Relaxed structures: Cd3Ti on amorphous HfO2

The learned potential PET-MAD made the oxide and the electrode by melting and quenching. DFT then relaxed the atoms toward forces of 0.1 eV/Å.

A periodic stack of oxide and electrode (Cd44Hf42O84Ti15), relaxed in r2SCAN:
185
Lattice="10.5 0 0 0 10.5 0 0 0 27.272" pbc="T T T"
O 8.736 3.165 0.108
Hf 3.81 5.827 0.117
Hf 5.296 0.292 0.221
O 6.839 9.361 0.707
O 1.107 2.362 0.913
Hf 6.792 7.18 0.881
O 0.014 7.855 1.021
O 0.474 4.843 1.5
O 5.455 5.822 1.489
O 8.832 0.824 1.624
O 3.293 4.468 1.601
O 1.744 10.126 1.623
O 3.107 7.051 1.701
O 4.436 9.695 1.685
O 5.945 1.294 2.028
Hf 10.232 9.709 1.98
O 8.365 6.515 2.151
Hf 10.316 6.428 2.444
Hf 1.803 3.495 2.5
O 6.321 7.886 2.794
Hf 3.013 8.861 2.756
Hf 6.689 9.848 2.751
O 8.604 8.937 2.965
Hf 4.232 5.714 3.112
O 2.761 1.893 3.369
Hf 8.935 1.899 3.392
O 0.896 8.027 3.355
Hf 4.765 1.86 3.55
O 0.112 3.139 3.65
O 10.408 0.395 3.683
O 5.002 3.888 3.715
O 2.376 4.977 3.973
O 7.806 3.401 4.097
O 5.132 10.41 4.104
Hf 7.917 7.327 4.156
O 3.924 7.468 4.188
O 7.72 0.507 4.336
O 9.538 5.913 4.322
O 2.327 9.865 4.511
O 6.313 6.04 4.668
Hf 1.355 1.218 4.968
O 6.692 8.583 5.331
Hf 6.269 4.058 5.395
Hf 9.527 4.116 5.401
Hf 1.009 8.475 5.351
O 9.442 8.453 5.42
O 5.563 2.067 5.459
O 9.704 1.932 5.56
Hf 9.067 10.438 5.843
O 2.212 2.767 5.889
Hf 5.076 7.445 5.886
Hf 5.911 0.03 6.028
Hf 2.258 4.898 6.02
O 1.927 6.969 6.187
O 4.419 5.289 6.296
O 0.595 10.302 6.329
O 7.922 4.392 6.49
O 0.416 4.66 6.621
O 4.592 9.197 6.693
O 7.609 0.094 7.095
Ti 4.573 5.194 8.22
Cd 2.397 2.696 8.27
Cd 5.249 2.311 8.46
Cd 6.664 7.083 8.595
Cd 7.455 4.183 8.778
Cd 3.828 10.35 8.779
Cd 2.142 6.696 8.879
Cd 0.979 0.478 9.308
Cd 10.025 2.947 9.543
Cd 7.67 9.412 9.873
Cd 0.058 8.403 10.137
Cd 4.406 7.905 10.362
Cd 2.852 4.371 10.554
Cd 0.065 5.567 10.805
Cd 5.771 5.439 10.96
Cd 5.149 0.035 11.541
Ti 8.309 4.098 11.59
Cd 7.871 1.111 11.654
Cd 8.149 7.155 11.736
Cd 2.142 9.91 12.031
Cd 0.066 1.697 12.195
Cd 2.961 2.145 12.398
Cd 1.502 7.146 12.624
Cd 5.813 2.771 12.751
Cd 9.709 9.374 12.976
Cd 3.951 5.103 13.129
Ti 1.157 4.103 13.273
Cd 4.359 8.107 13.377
Ti 6.917 5.25 13.649
Ti 9.522 5.732 13.839
Ti 8.742 3.081 14.067
Cd 6.965 10.436 14.276
Cd 4.145 0.713 14.451
Ti 1.723 9.093 14.818
Ti 1.105 1.487 14.885
Ti 2.287 6.298 15.129
Cd 7.603 7.685 15.158
Ti 3.05 3.499 15.312
Cd 6.167 2.713 15.604
Cd 5.132 5.993 15.685
Cd 9.554 9.875 15.722
Ti 0.341 4.13 15.793
Cd 4.821 8.841 16.145
Ti 8.074 4.863 16.15
Cd 10.311 7.058 16.382
Cd 8.903 2.037 16.769
Cd 2.915 0.345 16.921
Cd 7.195 10.176 17.465
Cd 4.945 4.118 17.748
Cd 2.221 5.343 17.724
Cd 2.27 8.217 17.834
Cd 1.772 2.656 18.098
Cd 0.241 0.055 18.205
Cd 9.825 4.609 18.428
Ti 5.087 1.415 18.47
Cd 7.331 6.296 18.605
Cd 4.426 6.611 18.947
Ti 4.79 9.432 19.089
Ti 2.607 0.58 19.827
O 5.907 2.061 20.127
O 8.409 0.083 20.483
Hf 4.235 3.217 20.481
O 0.032 5.256 20.703
O 5.748 9.229 20.743
O 7.674 6.872 20.96
Hf 1.127 3.671 21.14
Hf 6.635 0.499 21.181
O 2.919 4.628 21.195
O 4.932 6.798 21.211
Hf 10.149 0.177 21.285
O 2.89 1.923 21.358
O 10.313 2.182 21.599
O 1.744 10.122 21.643
Hf 9.261 6.206 21.923
O 5.396 4.165 21.981
O 10.007 8.566 22.008
Hf 6.36 7.838 22.157
O 7.419 1.771 22.635
O 8.684 4.365 22.594
Hf 4.051 5.72 22.58
O 5.106 0.677 22.796
Hf 1.409 8.359 22.804
Hf 3.179 0.583 22.954
O 2.276 6.582 22.98
O 7.173 9.648 23.019
Hf 6.898 3.619 23.126
O 1.054 3.715 23.193
O 9.848 0.438 23.328
O 8.008 7.207 23.516
O 10.409 6.404 23.632
O 3.129 9.169 23.595
Hf 9.892 2.506 23.727
O 5.052 7.246 23.757
Hf 8.998 9.078 24.02
O 3.469 4.55 24.176
Hf 6.581 0.784 24.418
Hf 1.463 5.288 24.534
O 0.584 8.88 24.483
O 2.686 1.533 24.578
O 5.59 2.668 24.602
O 7.101 4.877 24.678
O 8.116 2.439 24.861
O 9.975 4.228 25.041
Hf 8.813 6.061 25.144
Hf 4.079 8.324 25.263
O 8.162 10.358 25.344
Hf 3.747 3.027 25.492
O 5.22 10.043 25.521
O 0.116 1.856 25.839
O 2.624 6.84 25.825
O 9.155 7.959 25.76
O 2.113 4.105 26.235
Hf 6.959 3.747 26.334
O 0.258 6.03 26.267
Hf 0.698 8.059 26.405
O 2.447 9.364 26.361
O 6.71 1.559 26.694
O 4.988 4.217 26.68
O 5.118 7.336 26.738
Hf 8.844 1.133 26.788
O 7.706 5.712 26.896
Hf 1.74 0.67 27.029
Hf 0.156 3.831 26.982
O 3.658 1.496 27.07
O 10.357 10.142 27.151

A periodic stack of oxide and electrode (Cd44Hf42O84Ti15), relaxed in r2SCAN:
185
Lattice="10.5 0 0 0 10.5 0 0 0 26.4555" pbc="T T T"
O 4.937 1.083 0.039
O 6.767 9.039 0.01
O 1.062 1.019 0.129
O 9.62 7.945 0.201
Hf 7.765 0.279 0.254
O 7.535 2.251 0.688
Hf 2.826 7.411 0.682
O 1.452 5.714 0.765
O 4.042 9.067 0.794
O 5.071 3.164 1.493
O 4.554 6.616 1.544
O 7.391 7.251 1.588
O 2.882 0.964 1.738
O 9.022 10.211 1.714
Hf 5.712 8.52 1.839
O 10.298 3.443 1.877
Hf 0.816 1.464 2.096
O 7.139 4.772 2.13
Hf 10.166 8.403 2.12
O 6.487 10.443 2.133
Hf 4.774 1.187 2.261
O 1.717 7.852 2.316
Hf 4.986 4.908 2.485
Hf 8.266 3.176 2.635
Hf 0.869 4.979 2.647
O 9.872 6.371 2.633
O 0.753 10.1 2.845
O 3.078 4.571 3.002
Hf 7.815 6.368 3.432
O 4.303 9.66 3.369
O 9.567 1.613 3.487
Hf 8.208 0.05 3.722
O 6.162 7.779 3.699
O 8.812 8.502 3.671
O 7.041 1.955 3.808
O 1.505 2.421 3.756
Hf 2.329 9.238 3.916
O 4.311 2.051 4.015
O 8.734 4.478 4.124
O 5.863 5.248 4.272
O 1.189 5.021 4.683
O 0.806 8.019 4.837
Hf 3.001 3.5 4.916
O 3.308 7.883 5.105
O 6.725 10.155 5.075
O 1.837 0.02 5.343
Hf 0.316 1.48 5.285
Hf 5.219 8.696 5.266
O 8.269 6.718 5.383
O 9.479 10.328 5.368
Hf 5.688 1.463 5.503
Hf 9.563 8.202 5.757
Hf 1.895 6.551 5.91
O 3.451 5.239 5.986
O 4.431 0.019 6.124
O 4.918 3.234 6.111
Hf 9.171 4.842 6.093
O 9.961 3.005 6.24
Hf 5.591 5.218 6.228
O 2.117 2.337 6.273
O 5.622 7.223 6.534
O 10.427 6.41 6.636
O 7.385 4.605 6.897
Ti 2.735 0.617 7.065
Cd 10.133 10.428 8.2
Cd 0.899 2.867 8.303
Cd 7.15 0.583 8.513
Cd 2.306 8.341 8.488
Cd 6.668 8.008 8.642
Cd 4.468 2.255 8.906
Cd 2.343 5.612 9.12
Cd 9.419 7.833 9.169
Cd 7.369 3.353 9.32
Cd 4.63 9.851 9.426
Ti 1.941 0.467 9.709
Cd 10.125 4.757 10.143
Cd 4.588 7.055 10.645
Cd 9.829 1.947 10.726
Ti 2.218 3.232 10.752
Cd 5.028 4.102 11.009
Cd 7.396 6.312 10.996
Cd 10.09 9.754 11.348
Cd 7.191 0.517 11.695
Cd 4.241 1.063 11.666
Cd 2.46 8.835 11.705
Cd 10.369 6.952 11.834
Cd 8.114 3.771 12.197
Ti 2.603 5.713 12.295
Ti 1.449 1.232 12.474
Cd 5.493 8.722 12.879
Ti 0.562 3.849 12.979
Ti 3.246 3.29 13.317
Ti 5.214 5.765 13.307
Cd 6.107 2.517 13.649
Cd 8.55 8.83 13.59
Ti 9.293 1.231 13.742
Cd 7.953 6.063 14.027
Cd 3.572 0.407 14.427
Cd 0.956 9.554 14.351
Cd 3.226 7.582 14.512
Cd 0.185 6.695 14.588
Cd 6.511 10.392 14.963
Ti 1.195 2.01 15.14
Cd 9.125 3.704 15.095
Cd 2.179 4.872 15.35
Cd 4.79 3.787 15.808
Cd 5.966 7.417 15.842
Cd 9.383 10.262 16.331
Cd 7.238 2.009 16.799
Cd 7.325 5.014 16.895
Cd 4.416 1.195 17.121
Cd 1.492 7.77 17.059
Cd 1.685 0.153 17.45
Ti 10.039 2.361 17.394
Cd 0.088 5.214 17.363
Cd 3.853 5.935 17.539
Cd 9.02 7.617 17.624
Ti 2.309 3.153 17.754
Cd 4.103 8.903 17.821
Ti 6.922 9.563 17.831
Ti 5.469 3.711 18.722
Ti 6.35 6.918 18.91
O 9.424 2.584 19.237
O 1.964 2.794 19.618
O 7.202 10.252 19.564
Hf 8.54 4.605 19.677
Hf 7.607 1.692 19.922
O 5.444 2.134 19.968
Hf 3.331 1.263 20.24
O 7.69 6.287 20.416
O 5.232 4.584 20.453
O 5.289 7.458 20.471
O 2.251 5.869 20.745
O 1.393 0.533 20.768
Hf 0.337 2.459 20.849
O 10.343 4.496 20.827
Hf 5.811 9.397 20.762
O 4.039 10.07 20.899
O 9.295 1.12 21.335
O 7.651 3.394 21.275
Hf 4.084 6.05 21.252
O 9.824 7.758 21.497
O 6.579 0.979 21.817
Hf 0.355 9.611 21.824
Hf 5.638 3.089 21.868
Hf 0.656 6.128 21.897
O 3.717 2.236 22.006
O 1.774 8.172 22.056
Hf 8.007 7.075 22.274
O 6.598 8.658 22.534
O 1.031 2.407 22.764
O 4.275 4.532 22.768
O 9.251 5.564 22.887
Hf 8.079 0.988 23.123
O 6.688 5.643 23.146
O 4.151 7.106 23.061
O 9.166 9.761 23.053
O 1.647 5.067 23.369
Hf 2.737 3.241 23.577
O 1.026 9.995 23.751
O 6.498 2.868 23.858
Hf 2.57 8.186 23.921
O 9.14 2.515 24.01
Hf 8.104 4.325 24.007
O 0.614 7.242 24.201
Hf 4.91 5.646 24.427
O 8.235 7.806 24.44
Hf 5.986 8.996 24.486
O 4.051 9.51 24.527
O 6.931 0.278 24.667
O 2.662 1.494 24.661
Hf 0.481 1.596 24.709
Hf 9.995 8.86 24.842
O 1.067 3.467 25.226
O 4.156 3.857 25.204
Hf 0.797 5.417 25.297
O 3.041 6.534 25.272
O 5.852 7.154 25.361
O 9.427 0.252 25.474
O 9.237 5.309 25.528
O 6.709 4.797 25.637
O 1.844 8.865 25.94
Hf 5.754 2.874 25.97
Hf 7.78 6.739 26.146
Hf 3.016 0.178 26.174

A periodic stack of oxide and electrode (Cd44Hf42O84Ti15), relaxed in r2SCAN:
185
Lattice="10.5 0 0 0 10.5 0 0 0 26.886" pbc="T T T"
Hf 2.727 9.927 0.035
O 6.24 1.017 0.051
O 0.993 0.461 0.242
Hf 1.104 4.415 0.612
O 7.718 3.015 0.744
Hf 5.954 9.594 0.781
O 7.37 5.631 1.162
O 10.068 5.797 1.281
O 2.061 6.205 1.319
O 7.34 8.103 1.343
O 4.642 2.819 1.41
O 10.246 2.992 1.372
O 4.565 6.111 1.546
O 4.008 0.075 1.604
Hf 10.253 0.909 1.716
O 2.088 8.959 1.767
Hf 6.447 1.934 1.9
O 9.864 9.237 1.874
O 7.301 0.081 2.115
Hf 8.705 4.316 2.052
Hf 0.571 7.563 2.084
O 2.366 3.837 2.188
O 5.229 8.547 2.473
Hf 6.27 6.704 2.56
O 1.415 1.155 2.737
Hf 3.37 2.189 3.032
O 7.987 2.573 3.195
Hf 3.227 5.465 3.168
Hf 3.54 9.219 3.225
Hf 8.309 9.379 3.318
O 5.313 1.458 3.562
O 7.23 5.075 3.565
O 2.403 7.401 3.612
O 9.673 0.459 3.748
O 9.89 4.693 3.738
O 10.19 7.418 3.875
O 7.575 7.649 3.958
O 4.221 3.784 4.159
O 4.921 6.294 4.189
O 3.208 0.432 4.302
Hf 1.043 0.717 4.73
O 1.912 2.651 4.79
Hf 8.675 6.106 4.825
O 7.364 0.016 4.89
O 1.988 5.205 4.89
Hf 8.3 1.847 5.012
O 4.793 9.039 5.104
Hf 6.245 4.362 5.332
O 1.212 9.325 5.298
Hf 5.228 0.605 5.395
Hf 1.398 7.305 5.421
Hf 0.264 3.972 5.482
O 8.485 4.003 5.676
O 10.195 1.95 5.756
O 6.492 2.36 5.767
O 6.959 6.163 6.026
O 10.301 6.067 6.118
Hf 4.976 7.241 6.057
Hf 3.209 3.598 6.198
O 4.021 1.836 6.438
O 4.721 4.899 6.52
O 3.064 7.239 6.458
O 1.422 3.759 7.232
Cd 9.593 5.743 8.23
Cd 5.851 9.35 8.59
Cd 5.672 1.841 8.846
Ti 0.811 3.443 9.137
Cd 8.255 3.115 9.173
Cd 10.202 0.477 9.319
Cd 4.438 6.887 9.307
Cd 10.075 8.217 9.714
Cd 7.296 6.594 9.761
Cd 1.775 6.141 9.935
Cd 3.749 3.766 9.991
Cd 2.905 8.916 10.679
Ti 9.646 5.085 10.763
Cd 2.009 1.297 10.873
Cd 7.414 0.562 11.043
Ti 9.855 2.375 11.442
Cd 6.938 4.262 11.676
Cd 5.714 8.302 11.664
Cd 1.589 4.235 12.05
Cd 4.576 0.478 12.109
Cd 9.902 9.895 12.232
Cd 0.638 7.209 12.55
Cd 8.269 7.217 12.612
Cd 4.3 3.534 13.107
Cd 2.101 9.569 13.416
Cd 9.425 4.228 13.513
Cd 1.256 1.897 13.632
Ti 6.603 2.018 13.632
Cd 6.996 9.61 13.94
Cd 2.783 5.879 14.156
Cd 6.104 5.67 14.35
Cd 9.172 1.12 14.46
Cd 4.389 8.381 14.559
Ti 4.306 0.819 14.933
Cd 10.096 6.237 15.332
Cd 2.695 3.23 15.711
Cd 8.2 3.424 15.821
Ti 5.448 3.251 15.919
Cd 9.591 9.181 15.947
Cd 1.615 0.37 16.058
Ti 1.889 7.997 16.123
Ti 6.736 0.85 16.296
Cd 6.712 8.184 16.453
Ti 4.25 6.376 16.623
Cd 1.601 5.2 17.286
Cd 6.865 5.362 17.381
Ti 3.94 9.118 17.471
Cd 9.278 1.346 17.711
Cd 4.155 1.592 17.943
Cd 10.354 7.244 18.11
Cd 1.343 2.433 18.246
Cd 9.5 4.312 18.282
Ti 6.773 2.833 18.538
Ti 1.194 9.713 18.633
Cd 8.556 9.272 18.673
Ti 4.108 4.572 18.774
Ti 2.691 7.227 18.914
Ti 5.662 7.193 19.029
Cd 6.031 10.218 19.021
O 4.253 6.284 19.939
O 6.925 2.91 20.458
O 6.949 6.509 20.49
O 1.724 6.379 20.643
O 0.669 10.045 20.59
Hf 3.324 2.151 20.731
O 3.348 4.11 20.654
O 9.617 4.779 20.732
O 1.277 2.549 21.071
Hf 0.709 8.116 21.15
Hf 7.708 4.727 21.156
Hf 1.046 4.569 21.288
Hf 7.346 8.187 21.523
O 9.265 8.258 21.503
O 6.43 10.106 21.509
O 8.959 1.305 21.625
Hf 4.326 9.701 21.601
Hf 3.839 6.24 21.943
O 2.622 0.476 21.982
Hf 0.319 0.959 21.987
O 4.793 1.526 22.088
Hf 7.053 1.548 22.116
O 2.679 8.319 22.182
O 5.194 7.874 22.272
O 5.366 5.257 22.674
O 7.367 3.424 22.928
O 2.465 5.133 22.877
O 8.083 5.921 22.908
O 0.141 4.46 23.141
O 0.489 7.385 23.312
O 7.293 8.543 23.536
O 1.35 2.016 23.694
O 4.477 9.892 23.743
O 10.149 10.466 23.781
Hf 3.348 1.115 23.853
O 7.377 0.847 24.11
Hf 6.647 4.89 24.124
Hf 9.753 5.98 24.198
Hf 2.022 8.257 24.187
O 3.659 3.046 24.271
Hf 1.783 4.005 24.403
Hf 5.452 8.285 24.434
O 3.666 7.121 24.466
Hf 8.524 9.631 24.709
O 2.026 10.18 24.81
O 9.493 2.715 25.181
Hf 0.317 1.287 25.363
O 6.068 3.386 25.439
O 8.285 5.28 25.433
O 9.229 7.769 25.407
O 5.992 6.5 25.462
O 0.707 5.321 25.574
Hf 7.713 2.098 25.757
O 3.73 1.06 25.948
O 6.874 8.963 25.914
O 1.6 2.856 26.191
O 3.242 4.759 26.216
O 1.968 8.003 26.238
O 9.022 0.445 26.293
Hf 4.28 2.95 26.273
Hf 7.71 6.934 26.515
O 4.448 8.637 26.54
Hf 3.509 6.678 26.725

A periodic stack of oxide and electrode (Cd44Hf42O84Ti15), relaxed in r2SCAN:
185
Lattice="10.5 0 0 0 10.5 0 0 0 26.9516" pbc="T T T"
O 9.425 0.847 0.08
Hf 5.63 4.849 0.147
O 4.64 0.81 0.274
O 9.02 8.73 0.258
Hf 3.151 2.372 0.396
Hf 2.956 7.701 0.373
O 1.224 1.745 0.728
Hf 7.29 7.605 0.961
O 7.142 0.234 1.198
O 8.96 3.41 1.195
O 9.029 6.377 1.41
O 1.267 6.849 1.399
O 3.83 6.244 1.512
O 3.077 9.364 1.545
O 5.437 3.334 1.59
Hf 7.275 2.377 1.706
O 3.003 3.875 1.846
O 6.463 5.887 1.826
O 0.586 9.932 1.839
O 5.571 8.329 1.886
Hf 5.045 10.337 1.962
Hf 9.129 10.056 2.143
O 3.353 1.4 2.388
O 0.548 3.964 2.558
Hf 9.186 4.89 2.729
Hf 2.023 5.472 2.66
O 8.034 8.451 2.742
O 8.668 1.307 2.956
Hf 5.115 6.587 3.138
Hf 2.084 10.49 3.143
O 5.839 1.436 3.157
O 7.534 3.757 3.179
Hf 4.265 3.1 3.338
O 4.283 9.994 3.884
O 3.183 6.747 4.037
O 0.979 1.401 4.097
O 0.261 5.704 4.117
O 5.349 4.773 4.211
O 9.65 9.696 4.242
O 2.635 4.267 4.385
O 8.197 5.982 4.443
Hf 0.806 3.298 4.564
O 5.791 7.77 4.668
Hf 7.784 8.316 4.688
O 9.338 3.284 4.844
O 1.989 9.314 4.838
Hf 8.799 1.18 4.959
O 4.09 2.174 5.113
Hf 7.151 4.192 5.117
O 7.288 10.193 5.112
Hf 5.497 0.812 5.191
Hf 3.918 8.584 5.44
O 7.056 2.2 5.486
Hf 2.491 5.812 5.934
Hf 9.769 5.943 5.994
Hf 0.321 9.13 5.976
O 9.112 7.907 6.143
O 1.048 7.182 6.226
O 0.826 4.537 6.373
O 9.916 0.465 6.49
O 4.772 9.959 6.482
O 3.815 7.036 6.655
O 8.189 4.826 6.771
Cd 2.947 2.147 7.423
Ti 10.475 1.358 8.086
Cd 5.75 2.943 8.283
Ti 0.735 3.933 8.266
Ti 8.567 3.995 8.494
Cd 2.067 9.808 8.535
Cd 3.432 4.878 8.841
Cd 4.946 0.146 8.9
Cd 7.758 1.099 9.158
Cd 9.977 6.694 9.165
Cd 6.195 5.805 9.601
Cd 4.04 7.939 9.578
Cd 2.108 2.052 10.206
Cd 10.107 9.967 10.257
Ti 9.911 2.423 10.622
Cd 6.835 8.911 10.556
Cd 4.833 3.547 11.232
Cd 0.578 4.916 11.252
Cd 8.274 4.951 11.352
Cd 3.283 5.984 11.587
Cd 4.003 0.851 11.925
Cd 7.273 2.053 11.883
Cd 10.262 7.699 11.958
Cd 3.539 8.653 12.487
Cd 1.275 0.619 12.811
Ti 2.3 3.439 12.83
Cd 9.063 10.35 12.977
Cd 7.576 7.39 13.12
Cd 6.106 9.964 13.252
Ti 10.106 2.839 13.558
Cd 4.99 2.456 13.945
Cd 7.207 4.257 13.853
Ti 9.801 5.581 13.963
Cd 2.075 6.707 14.185
Ti 7.675 1.532 14.824
Cd 10.39 8.436 14.842
Cd 4.079 4.924 15.01
Ti 2.341 1.973 15.12
Cd 4.965 7.915 15.072
Cd 2.519 9.591 15.199
Ti 1.146 4.171 15.445
Ti 7.756 9.281 15.537
Ti 10.176 0.856 15.695
Cd 7.18 6.255 15.914
Ti 9.048 3.461 15.991
Cd 5.253 0.418 16.084
Ti 6.155 3.319 16.434
Cd 9.912 6.261 16.818
Cd 3.275 3.352 17.42
Ti 8.124 1.273 17.577
Cd 6.192 8.547 17.778
Cd 9.427 8.981 17.754
Cd 2.122 0.253 17.883
Cd 0.507 2.586 17.94
Cd 4.832 5.745 17.936
Cd 7.862 4.372 18.427
Cd 1.639 5.54 18.37
Cd 3.278 8.213 18.503
Cd 5.361 2.017 18.706
O 8.586 1.334 19.489
O 10.298 9.045 20.031
Hf 10.213 0.435 20.439
O 7.617 4.229 20.731
O 1.212 5.858 20.844
O 5.599 2.158 20.994
Hf 7.602 2.286 21.045
Hf 10.23 7.269 21.061
O 3.379 8.098 21.093
O 2.913 4.08 21.237
Hf 3.485 6.13 21.339
O 8.188 7.583 21.3
O 5.963 9.632 21.264
O 5.411 5.934 21.509
O 3.086 0.705 21.597
O 8.531 0.251 21.714
O 9.847 2.666 21.765
Hf 0.853 4.094 21.932
Hf 3.95 2.546 22.049
Hf 7.327 5.778 22.029
Hf 4.16 9.59 22.08
O 0.5 0.464 22.321
O 9.522 5.502 22.267
Hf 7.376 9.124 22.486
O 0.495 8.002 22.611
O 7.473 2.13 23.102
O 2.062 2.739 23.193
O 3.037 6.338 23.313
Hf 9.412 1.28 23.417
O 4.709 3.726 23.525
O 7.073 7.29 23.51
Hf 2.034 0.751 23.644
O 4.221 1.083 23.72
O 2.693 9.281 23.682
O 7.469 4.702 23.829
O 0.959 4.901 23.773
O 5.49 9.207 23.766
Hf 1.598 7.583 24.183
O 8.392 10.081 24.174
Hf 9.485 5.105 24.357
Hf 6.343 3.041 24.531
O 0.324 0.656 24.847
O 9.523 2.959 24.806
Hf 2.963 4.639 24.829
O 10.051 7.027 24.862
Hf 5.745 7.42 24.998
Hf 4.639 10.454 25.337
O 6.435 1.082 25.377
O 4.638 5.804 25.509
O 2.661 0.64 25.762
O 2.107 6.301 25.83
O 4.094 8.474 25.88
O 4.326 3.448 26.054
O 1.813 3.517 26.102
Hf 7.866 10.346 26.089
O 1.261 8.566 26.237
O 6.922 6.387 26.327
O 6.534 8.883 26.27
O 6.951 3.559 26.414
O 10.062 5.006 26.359
Hf 0.883 0.022 26.705
Hf 10.343 3.021 26.698
Hf 10.354 6.956 26.876

A periodic stack of oxide and electrode (Cd44Hf42O84Ti15), relaxed in r2SCAN:
185
Lattice="10.5 0 0 0 10.5 0 0 0 27.4084" pbc="T T T"
Hf 0.805 1.441 0.342
O 7.586 5.347 0.504
Hf 10.149 8.614 0.558
Hf 7.604 1.152 0.759
O 1.189 10.062 0.947
O 5.721 2.116 1.027
O 9.462 1.935 1.073
O 10.247 4.79 1.197
O 8.889 9.918 1.328
O 1.263 7.739 1.544
O 2.211 5.405 1.648
O 6.583 7.391 1.744
O 3.776 9.604 1.742
O 5.421 4.742 1.816
O 6.561 10.204 1.919
O 1.208 2.524 2.003
O 9.357 7.425 2.05
O 7.683 3.369 2.331
Hf 7.205 5.518 2.627
Hf 9.683 3.312 2.664
Hf 0.615 6.127 2.657
Hf 7.863 8.731 2.815
Hf 2.019 9.184 2.821
Hf 5.404 2.996 2.914
O 3.858 1.484 2.972
Hf 5.087 10.38 3.249
O 9.195 5.195 3.541
O 1.139 0.267 3.683
Hf 2.213 2.439 3.685
O 0.991 4.218 3.957
O 6.22 1.535 4.086
O 3.799 3.712 4.075
O 7.525 6.958 4.077
O 1.127 7.702 4.114
O 3.637 9.213 4.212
O 9.262 2.294 4.349
O 6.366 4.309 4.296
O 8.955 9.673 4.311
O 6.314 9.195 4.418
Hf 10.199 0.664 5.111
O 1.312 2.109 5.445
Hf 8.665 5.961 5.429
Hf 7.329 2.601 5.544
Hf 4.634 4.476 5.74
O 5.047 6.399 5.741
Hf 4.453 8.23 5.812
O 0.146 5.9 5.961
Hf 7.623 9.386 6.049
Hf 1.008 4.035 6.142
O 8.143 0.812 6.204
Hf 0.767 7.872 6.19
O 8.271 4.258 6.288
O 8.869 7.792 6.318
O 5.715 3.065 6.578
O 2.801 4.444 6.568
O 2.665 7.965 6.578
O 0.331 9.858 6.568
O 5.804 9.133 6.944
Cd 10.413 2.577 8.524
Ti 0.368 10.309 8.492
Cd 8.052 4.075 9.046
Cd 8.586 8.78 9.299
Cd 5.708 9.188 9.343
Cd 0.731 7.576 9.36
Cd 8.11 1.11 9.53
Cd 2.504 1.858 9.558
Cd 2.822 9.577 9.89
Cd 0.327 4.948 10.154
Cd 6.936 6.702 10.303
Cd 5.784 4.083 10.926
Cd 5.363 1.185 11.099
Cd 10.305 10.221 11.335
Cd 0.475 2.466 11.731
Cd 8.534 4.775 12.006
Cd 4.594 8.951 12.091
Cd 3.398 3.101 12.164
Cd 3.811 6.081 12.162
Cd 9.125 7.759 12.25
Cd 1.609 8.04 12.24
Cd 7.608 0.103 12.579
Cd 2.49 0.241 12.905
Ti 1.083 5.197 13.023
Cd 6.37 7.108 13.325
Cd 6.448 3.772 13.849
Ti 10.168 0.278 14.209
Cd 9.443 3.164 14.217
Ti 1.655 2.455 14.437
Ti 4.467 1.724 14.72
Cd 3.673 4.517 14.696
Cd 8.718 5.936 14.68
Cd 0.219 7.988 14.819
Cd 2.885 7.235 15.017
Cd 4.941 9.307 15.005
Cd 7.94 8.873 15.195
Cd 7.462 1.319 15.251
Ti 0.859 4.953 15.622
Ti 2.159 0.029 15.728
Cd 6.205 6.331 16.171
Ti 0.099 1.997 16.661
Ti 5.691 3.379 16.703
Ti 2.901 2.634 16.825
Cd 8.589 4.193 17.036
Cd 9.849 9.826 17.208
Cd 3.568 5.431 17.429
Cd 4.846 0.705 17.536
Cd 1.095 7.416 17.582
Cd 3.86 8.354 17.718
Cd 7.706 1.513 18.071
Cd 6.753 8.903 18.058
Cd 0.815 4.556 18.313
Cd 8.775 6.833 18.269
Cd 1.926 0.188 18.518
Ti 5.835 6.207 19.117
Ti 4.885 3.734 19.494
Ti 10.194 1.825 19.616
Ti 2.253 2.703 19.684
O 6.596 4.671 20.048
Ti 3.245 5.684 20.215
O 9.359 3.266 20.754
O 10.427 6.165 20.869
O 4.755 7.014 20.9
O 10.19 0.583 21.118
O 5.257 2.685 21.199
Hf 7.417 3.268 21.227
Hf 6.988 7.706 21.214
Hf 0.503 4.36 21.312
O 1.932 8.729 21.316
O 7.42 1.218 21.376
O 8.809 8.659 21.412
O 2.144 2.51 21.635
Hf 0.142 7.898 21.747
O 5.949 9.321 21.686
O 3.656 10.492 21.695
Hf 1.629 0.411 21.795
Hf 5.452 0.849 22.133
O 2.327 5.276 22.071
Hf 3.902 8.472 22.07
Hf 3.743 3.711 22.421
Hf 8.713 0.04 22.528
O 7.332 6.342 22.598
O 7.283 3.592 23.226
O 0.288 9.593 23.15
O 0.309 4.166 23.323
O 4.388 1.997 23.45
O 4.688 5.209 23.517
O 0.047 6.94 23.534
O 2.876 7.362 23.571
O 6.769 0.646 23.725
O 9.344 1.505 23.672
O 1.786 1.029 23.856
O 4.732 9.047 23.917
Hf 6.549 5.342 24.114
Hf 1.637 5.684 24.125
O 8.258 9.129 24.101
O 2.497 3.637 24.445
Hf 0.524 2.568 24.567
O 6.428 7.468 24.906
Hf 9.095 7.497 24.909
Hf 7.646 2.193 24.951
Hf 1.182 9.889 24.974
Hf 6.4 9.605 25.053
Hf 4.189 7.393 25.175
O 9.279 3.293 25.252
Hf 3.912 2.295 25.404
O 5.802 3.187 25.361
O 8.203 5.705 25.424
O 2.803 6.08 25.832
O 4.944 0.532 25.859
O 0.111 0.741 25.926
O 0.356 5.572 25.948
O 0.112 8.439 25.901
O 2.796 8.926 25.873
O 7.529 0.492 26.271
O 5.448 5.733 26.272
O 0.896 3.182 26.63
O 2.652 1.145 26.688
O 5.25 8.593 26.733
Hf 9.261 4.537 26.804
O 8.396 8.014 26.802
O 7.663 2.993 26.957
O 3.757 3.651 27.014
Hf 2.064 4.795 27.234
Hf 6.702 7.071 27.179
Hf 3.779 10.035 27.186
Hf 5.851 3.958 27.368
